Relaxed structures: Im-3m V(100) on I4/mcm Zr2Ni(211)

10 cells of V(100) on 2 of Zr2Ni(211), with [01-1] along [01-1]; the film is strained by +0.3% and −3.2% in the plane and +1.5% along its normal. The learned potential PET-MAD placed the film on the substrate, for up to three pairs of terminations. DFT then relaxed up to 6 Å on each side of the interface, with the rest of the substrate held and the rest of the film rigid, and the same atoms of each slab alone.

The interface (Ni20V80Zr40), relaxed in r2SCAN+rVV10:
140
Lattice="-1.3507 8.1971 0 -10.5181 0 0 0 0 38.4" pbc="T T F"
Zr -7.299 7.164 7.615
Zr -2.04 7.164 7.615
Zr -8.798 1.089 7.932
Zr -3.538 1.089 7.932
Zr -7.115 3.687 7.962
Zr -1.856 3.687 7.962
Zr -10.007 5.96 8.394
Zr -4.748 5.96 8.394
Ni -6.134 1.367 8.462
Ni -0.875 1.367 8.462
Ni -8.697 7.777 9.746
Ni -3.438 7.777 9.746
Zr -9.874 3.397 9.931
Zr -4.615 3.397 9.931
Zr -7.265 5.419 10.305
Zr -2.006 5.419 10.305
Zr -9.944 0.04 10.43
Zr -4.685 0.04 10.43
Zr -7.314 2.175 10.779
Zr -2.055 2.175 10.779
Ni -9.921 5.922 11.055
Ni -4.662 5.922 11.055
Ni -5.957 4.043 12.302
Ni -0.698 4.043 12.302
Zr -8.59 7.836 12.485
Zr -3.331 7.836 12.485
Zr -9.891 1.741 12.909
Zr -4.632 1.741 12.909
Zr -8.588 4.5 12.948
Zr -3.329 4.5 12.948
Zr -11.246 6.6 13.343
Zr -5.987 6.6 13.343
Ni -7.261 2.178 13.56
Ni -2.002 2.178 13.56
Ni -3.304 0.292 14.682
Ni -8.523 0.314 14.874
Zr -0.678 4.114 15.005
Zr -5.98 4.091 15.092
Zr -0.579 0.743 15.42
Zr -3.289 6.157 15.407
Zr -5.976 0.794 15.492
Zr -8.612 6.167 15.498
Zr -3.411 2.931 15.825
Zr -8.583 2.891 16.024
Ni -5.949 6.588 16.057
Ni -11.202 6.695 16.142
Zr -3.191 0.344 17.166
Ni -2.021 4.902 17.371
Ni -7.201 4.777 17.505
Zr -8.372 0.273 17.704
Zr -0.789 2.577 17.72
Zr -5.872 2.309 18.172
Zr -4.577 5.144 18.165
Zr -10.17 5.399 18.246
Zr -7.034 7.124 18.363
Zr -2.225 7.368 18.481
Ni -3.025 3.035 18.575
Ni -8.533 3.346 18.83
Ni -3.805 0.888 19.407
Ni -9.967 1.359 19.353
V -2.246 4.994 20.14
V -6.507 4.39 20.187
V -8.579 5.907 20.384
V -4.605 6.946 20.355
V -10.806 7.464 20.413
V -1.678 1.2 20.456
V -7.95 1.782 20.472
V -4.209 2.929 20.536
V -10.441 3.475 20.461
V -5.821 0.404 20.595
V -2.591 7.193 21.726
V -4.359 4.862 21.769
V -10.749 5.521 21.784
V -6.698 6.399 21.817
V -10.105 1.457 21.942
V -1.994 3.133 21.866
V -8.403 3.906 21.86
V -3.634 0.652 22.002
V -6.059 2.325 21.961
V -9.077 7.999 22.014
V -2.298 5.167 23.295
V -4.646 6.758 23.327
V -11.141 7.613 23.335
V -1.61 1.062 23.362
V -8.084 1.91 23.437
V -3.981 2.718 23.381
V -10.439 3.567 23.368
V -6.375 4.352 23.373
V -8.726 5.959 23.386
V -5.671 0.209 23.456
V -3.623 0.636 24.908
V -10.111 1.492 24.891
V -6.008 2.304 24.931
V -1.954 3.143 24.893
V -8.401 3.958 24.901
V -4.309 4.758 24.852
V -10.79 5.59 24.865
V -6.69 6.373 24.904
V -2.614 7.204 24.862
V -9.078 8.04 24.93
V -5.678 0.252 26.38
V -1.605 1.072 26.38
V -8.051 1.891 26.38
V -3.979 2.711 26.38
V -10.425 3.531 26.38
V -6.353 4.351 26.38
V -2.281 5.17 26.38
V -8.727 5.99 26.38
V -4.655 6.81 26.38
V -11.101 7.629 26.38
V -3.642 0.66 27.922
V -10.088 1.48 27.922
V -6.016 2.3 27.922
V -1.944 3.119 27.922
V -8.39 3.939 27.922
V -4.318 4.759 27.922
V -10.764 5.578 27.922
V -6.691 6.398 27.922
V -2.619 7.218 27.922
V -9.065 8.038 27.922
V -5.679 0.246 29.435
V -1.607 1.065 29.435
V -8.053 1.885 29.435
V -3.981 2.705 29.435
V -10.426 3.525 29.435
V -6.354 4.344 29.435
V -2.282 5.164 29.435
V -8.728 5.984 29.435
V -4.656 6.803 29.435
V -11.102 7.623 29.435
V -3.647 0.652 30.806
V -10.092 1.472 30.806
V -6.02 2.291 30.806
V -1.948 3.111 30.806
V -8.394 3.931 30.806
V -4.322 4.751 30.806
V -10.768 5.57 30.806
V -6.696 6.39 30.806
V -2.623 7.21 30.806
V -9.069 8.029 30.806

The strained slab of Im-3m V(100) alone (V80), relaxed in r2SCAN+rVV10:
80
Lattice="-1.3507 8.1971 0 -10.5181 0 0 0 0 24" pbc="T T F"
V -5.664 0.259 6.849
V -1.592 1.079 6.849
V -8.038 1.899 6.849
V -3.966 2.719 6.849
V -10.412 3.538 6.849
V -6.34 4.358 6.849
V -2.268 5.178 6.849
V -8.713 5.997 6.849
V -4.641 6.817 6.849
V -11.087 7.637 6.849
V -3.626 0.673 8.203
V -10.072 1.492 8.203
V -6 2.312 8.203
V -1.927 3.132 8.203
V -8.373 3.951 8.203
V -4.301 4.771 8.203
V -10.747 5.591 8.203
V -6.675 6.411 8.203
V -2.603 7.23 8.203
V -9.049 8.05 8.203
V -5.661 0.264 9.704
V -1.589 1.084 9.704
V -8.035 1.904 9.704
V -3.962 2.724 9.704
V -10.408 3.543 9.704
V -6.336 4.363 9.704
V -2.264 5.183 9.704
V -8.71 6.002 9.704
V -4.638 6.822 9.704
V -11.084 7.642 9.704
V -3.624 0.676 11.252
V -10.069 1.496 11.252
V -5.997 2.316 11.252
V -1.925 3.135 11.252
V -8.371 3.955 11.252
V -4.299 4.775 11.252
V -10.745 5.595 11.252
V -6.673 6.414 11.252
V -2.6 7.234 11.252
V -9.046 8.054 11.252
V -5.659 0.268 12.733
V -1.587 1.087 12.733
V -8.033 1.907 12.733
V -3.96 2.727 12.733
V -10.406 3.546 12.733
V -6.334 4.366 12.733
V -2.262 5.186 12.733
V -8.708 6.006 12.733
V -4.636 6.825 12.733
V -11.082 7.645 12.733
V -3.623 0.676 14.276
V -10.069 1.495 14.276
V -5.997 2.315 14.276
V -1.925 3.135 14.276
V -8.371 3.955 14.276
V -4.299 4.774 14.276
V -10.745 5.594 14.276
V -6.673 6.414 14.276
V -2.6 7.233 14.276
V -9.046 8.053 14.276
V -5.66 0.261 15.789
V -1.588 1.081 15.789
V -8.034 1.901 15.789
V -3.962 2.721 15.789
V -10.408 3.54 15.789
V -6.336 4.36 15.789
V -2.263 5.18 15.789
V -8.709 5.999 15.789
V -4.637 6.819 15.789
V -11.083 7.639 15.789
V -3.628 0.668 17.16
V -10.074 1.487 17.16
V -6.002 2.307 17.16
V -1.929 3.127 17.16
V -8.375 3.947 17.16
V -4.303 4.766 17.16
V -10.749 5.586 17.16
V -6.677 6.406 17.16
V -2.605 7.225 17.16
V -9.051 8.045 17.16

The interface (Ni20V80Zr40), relaxed in r2SCAN+rVV10:
140
Lattice="-1.3507 8.1971 0 -10.5181 0 0 0 0 38.4" pbc="T T F"
Ni -8.618 7.766 7.658
Ni -3.359 7.766 7.658
Zr -9.881 3.438 7.84
Zr -4.622 3.438 7.84
Zr -9.904 0.078 8.161
Zr -4.644 0.078 8.161
Zr -7.339 5.47 8.169
Zr -2.08 5.47 8.169
Zr -7.321 2.168 8.568
Zr -2.062 2.168 8.568
Ni -10.013 5.888 8.662
Ni -4.754 5.888 8.662
Ni -5.99 4.052 9.99
Ni -0.731 4.052 9.99
Zr -8.589 7.822 10.197
Zr -3.33 7.822 10.197
Zr -9.879 1.715 10.581
Zr -4.62 1.715 10.581
Zr -8.619 4.481 10.658
Zr -3.36 4.481 10.658
Zr -11.251 6.596 11.039
Zr -5.992 6.596 11.039
Ni -7.258 2.169 11.287
Ni -1.999 2.169 11.287
Ni -8.564 0.291 12.546
Ni -3.305 0.291 12.546
Zr -5.93 4.066 12.764
Zr -0.671 4.066 12.764
Zr -5.934 0.727 13.198
Zr -0.675 0.727 13.198
Zr -8.588 6.166 13.159
Zr -3.329 6.166 13.159
Zr -8.592 2.828 13.593
Zr -3.333 2.828 13.593
Ni -11.229 6.638 13.839
Ni -5.959 6.609 13.812
Ni -7.247 4.728 15.068
Ni -1.988 4.78 15.144
Zr -8.537 0.308 15.288
Zr -3.27 0.301 15.27
Zr -0.743 2.456 15.646
Zr -5.956 2.387 15.682
Zr -9.887 5.224 15.716
Zr -4.613 5.169 15.736
Zr -7.286 7.284 16.155
Zr -2.016 7.278 16.243
Ni -8.611 2.913 16.262
Ni -3.252 2.895 16.336
Ni -4.501 1.005 17.49
Ni -9.912 1.098 17.475
Zr -7.16 4.625 17.804
Zr -2.155 4.939 18.035
Zr -1.962 1.322 18.347
Zr -4.833 6.798 18.262
Zr -7.662 1.581 18.379
Zr -9.496 6.487 18.379
Zr -4.576 3.192 18.559
Zr -10.192 3.526 18.561
Ni -11.706 7.573 19.022
Ni -7.262 8.081 19.005
V -3.915 0.652 20.317
V -10.317 1.442 20.348
V -2.063 3.218 20.374
V -8.331 4.023 20.377
V -7.062 6.281 20.37
V -3.011 7.208 20.35
V -6.164 2.242 20.541
V -4.769 4.99 20.461
V -11.114 5.548 20.479
V -9.409 8.032 20.561
V -1.875 1.091 21.762
V -8.296 1.865 21.82
V -4.23 2.684 21.814
V -10.646 3.523 21.803
V -2.567 5.149 21.831
V -4.946 6.802 21.846
V -5.93 0.189 21.901
V -9.036 5.994 21.865
V -11.443 7.64 21.882
V -6.609 4.321 21.969
V -3.895 0.627 23.345
V -10.378 1.484 23.322
V -2.225 3.091 23.309
V -11.045 5.566 23.349
V -2.866 7.209 23.324
V -6.286 2.24 23.397
V -8.683 3.933 23.371
V -4.575 4.727 23.375
V -6.979 6.397 23.398
V -9.345 8.039 23.393
V -5.939 0.234 24.902
V -1.881 1.059 24.855
V -8.346 1.887 24.892
V -4.247 2.688 24.879
V -10.713 3.52 24.854
V -6.632 4.333 24.907
V -2.55 5.141 24.879
V -9.006 5.985 24.9
V -4.899 6.795 24.878
V -11.387 7.629 24.883
V -3.918 0.653 26.371
V -10.364 1.472 26.371
V -6.292 2.292 26.371
V -2.22 3.112 26.371
V -8.666 3.931 26.371
V -4.594 4.751 26.371
V -11.04 5.571 26.371
V -6.968 6.391 26.371
V -2.895 7.21 26.371
V -9.341 8.03 26.371
V -5.955 0.241 27.913
V -1.883 1.061 27.913
V -8.329 1.88 27.913
V -4.257 2.7 27.913
V -10.703 3.52 27.913
V -6.631 4.34 27.913
V -2.558 5.159 27.913
V -9.004 5.979 27.913
V -4.932 6.799 27.913
V -11.378 7.618 27.913
V -3.92 0.646 29.427
V -10.366 1.466 29.427
V -6.294 2.286 29.427
V -2.221 3.105 29.427
V -8.667 3.925 29.427
V -4.595 4.745 29.427
V -11.041 5.565 29.427
V -6.969 6.384 29.427
V -2.897 7.204 29.427
V -9.343 8.024 29.427
V -5.96 0.233 30.798
V -1.887 1.052 30.798
V -8.333 1.872 30.798
V -4.261 2.692 30.798
V -10.707 3.512 30.798
V -6.635 4.331 30.798
V -2.563 5.151 30.798
V -9.009 5.971 30.798
V -4.937 6.791 30.798
V -11.383 7.61 30.798

The interface (Ni20V80Zr40), relaxed in r2SCAN+rVV10:
140
Lattice="-1.3507 8.1971 0 -10.5181 0 0 0 0 38.4" pbc="T T F"
Ni -6.174 1.471 7.213
Ni -0.915 1.471 7.213
Ni -8.63 7.75 8.247
Ni -3.371 7.75 8.247
Zr -9.945 3.38 8.439
Zr -4.686 3.38 8.439
Zr -9.904 0.15 8.762
Zr -4.645 0.15 8.762
Zr -7.317 5.499 8.807
Zr -2.058 5.499 8.807
Zr -7.321 2.138 9.29
Zr -2.062 2.138 9.29
Ni -9.98 5.9 9.272
Ni -4.721 5.9 9.272
Ni -5.995 4.052 10.6
Ni -0.736 4.052 10.6
Zr -8.579 7.776 10.87
Zr -3.32 7.776 10.87
Zr -9.891 1.705 11.273
Zr -4.632 1.705 11.273
Zr -8.627 4.488 11.306
Zr -3.368 4.488 11.306
Zr -11.252 6.577 11.677
Zr -5.993 6.577 11.677
Ni -7.269 2.171 11.965
Ni -2.01 2.171 11.965
Ni -8.564 0.291 13.202
Ni -3.305 0.291 13.202
Zr -5.93 4.066 13.419
Zr -0.671 4.066 13.419
Zr -8.588 6.166 13.814
Zr -3.329 6.166 13.814
Zr -5.934 0.727 13.854
Zr -0.675 0.727 13.854
Zr -8.606 2.882 14.227
Zr -3.354 2.849 14.264
Ni -11.222 6.602 14.453
Ni -5.965 6.645 14.487
Ni -1.996 4.722 15.756
Ni -7.275 4.791 15.75
Zr -8.52 0.304 15.868
Zr -3.309 0.303 16.015
Zr -5.891 2.422 16.299
Zr -0.701 2.384 16.262
Zr -9.91 5.194 16.38
Zr -4.66 5.164 16.362
Zr -2.064 7.207 16.765
Ni -8.523 2.885 16.864
Zr -7.3 7.346 16.932
Ni -3.209 2.839 17.037
Ni -9.808 0.972 18.072
Zr -7.356 4.831 18.469
Ni -4.559 0.926 18.569
Zr -1.893 4.761 18.579
Zr -7.26 1.498 18.835
Zr -1.751 1.26 18.935
Zr -4.542 6.699 18.939
Zr -10.102 6.991 18.855
Zr -9.866 3.294 19.129
Zr -4.592 3.418 19.177
V -7.798 7.638 20.501
V -1.995 7.166 20.613
V -9.479 1.104 20.774
V -9.623 5.295 20.834
V -3.351 0.5 20.877
V -7.597 3.511 20.887
V -5.498 1.882 21.047
V -1.415 3.013 20.997
V -6.117 5.857 20.989
V -3.478 4.886 21.081
V -10.287 7.373 22.059
V -0.918 0.832 22.209
V -7.341 1.522 22.309
V -9.693 3.251 22.307
V -1.464 5.024 22.278
V -3.935 6.629 22.337
V -3.291 2.491 22.391
V -5.591 4.069 22.446
V -7.968 5.698 22.449
V -6.318 8.133 22.469
V -9.308 1.193 23.739
V -1.149 2.833 23.817
V -10.026 5.337 23.782
V -1.83 6.959 23.751
V -2.818 0.362 23.856
V -5.215 2.064 23.92
V -7.662 3.656 23.906
V -3.511 4.501 23.91
V -5.94 6.106 23.931
V -8.318 7.808 23.86
V -0.789 0.765 25.33
V -9.652 3.243 25.324
V -1.484 4.889 25.349
V -10.338 7.36 25.301
V -7.284 1.628 25.366
V -3.145 2.42 25.391
V -5.577 4.083 25.41
V -7.995 5.726 25.384
V -3.858 6.524 25.381
V -6.244 8.18 25.385
V -2.858 0.372 26.852
V -9.304 1.192 26.852
V -5.231 2.012 26.852
V -1.159 2.832 26.852
V -7.605 3.651 26.852
V -3.533 4.471 26.852
V -9.979 5.291 26.852
V -5.907 6.111 26.852
V -1.835 6.93 26.852
V -8.281 7.75 26.852
V -0.822 0.781 28.395
V -7.268 1.6 28.395
V -3.196 2.42 28.395
V -9.642 3.24 28.395
V -5.57 4.059 28.395
V -1.498 4.879 28.395
V -7.944 5.699 28.395
V -3.872 6.519 28.395
V -10.317 7.338 28.395
V -6.245 8.158 28.395
V -2.859 0.366 29.908
V -9.305 1.186 29.908
V -5.233 2.006 29.908
V -1.161 2.825 29.908
V -7.607 3.645 29.908
V -3.534 4.465 29.908
V -9.98 5.285 29.908
V -5.908 6.104 29.908
V -1.836 6.924 29.908
V -8.282 7.744 29.908
V -0.827 0.772 31.279
V -7.273 1.592 31.279
V -3.201 2.412 31.279
V -9.646 3.232 31.279
V -5.574 4.051 31.279
V -1.502 4.871 31.279
V -7.948 5.691 31.279
V -3.876 6.511 31.279
V -10.322 7.33 31.279
V -6.25 8.15 31.279
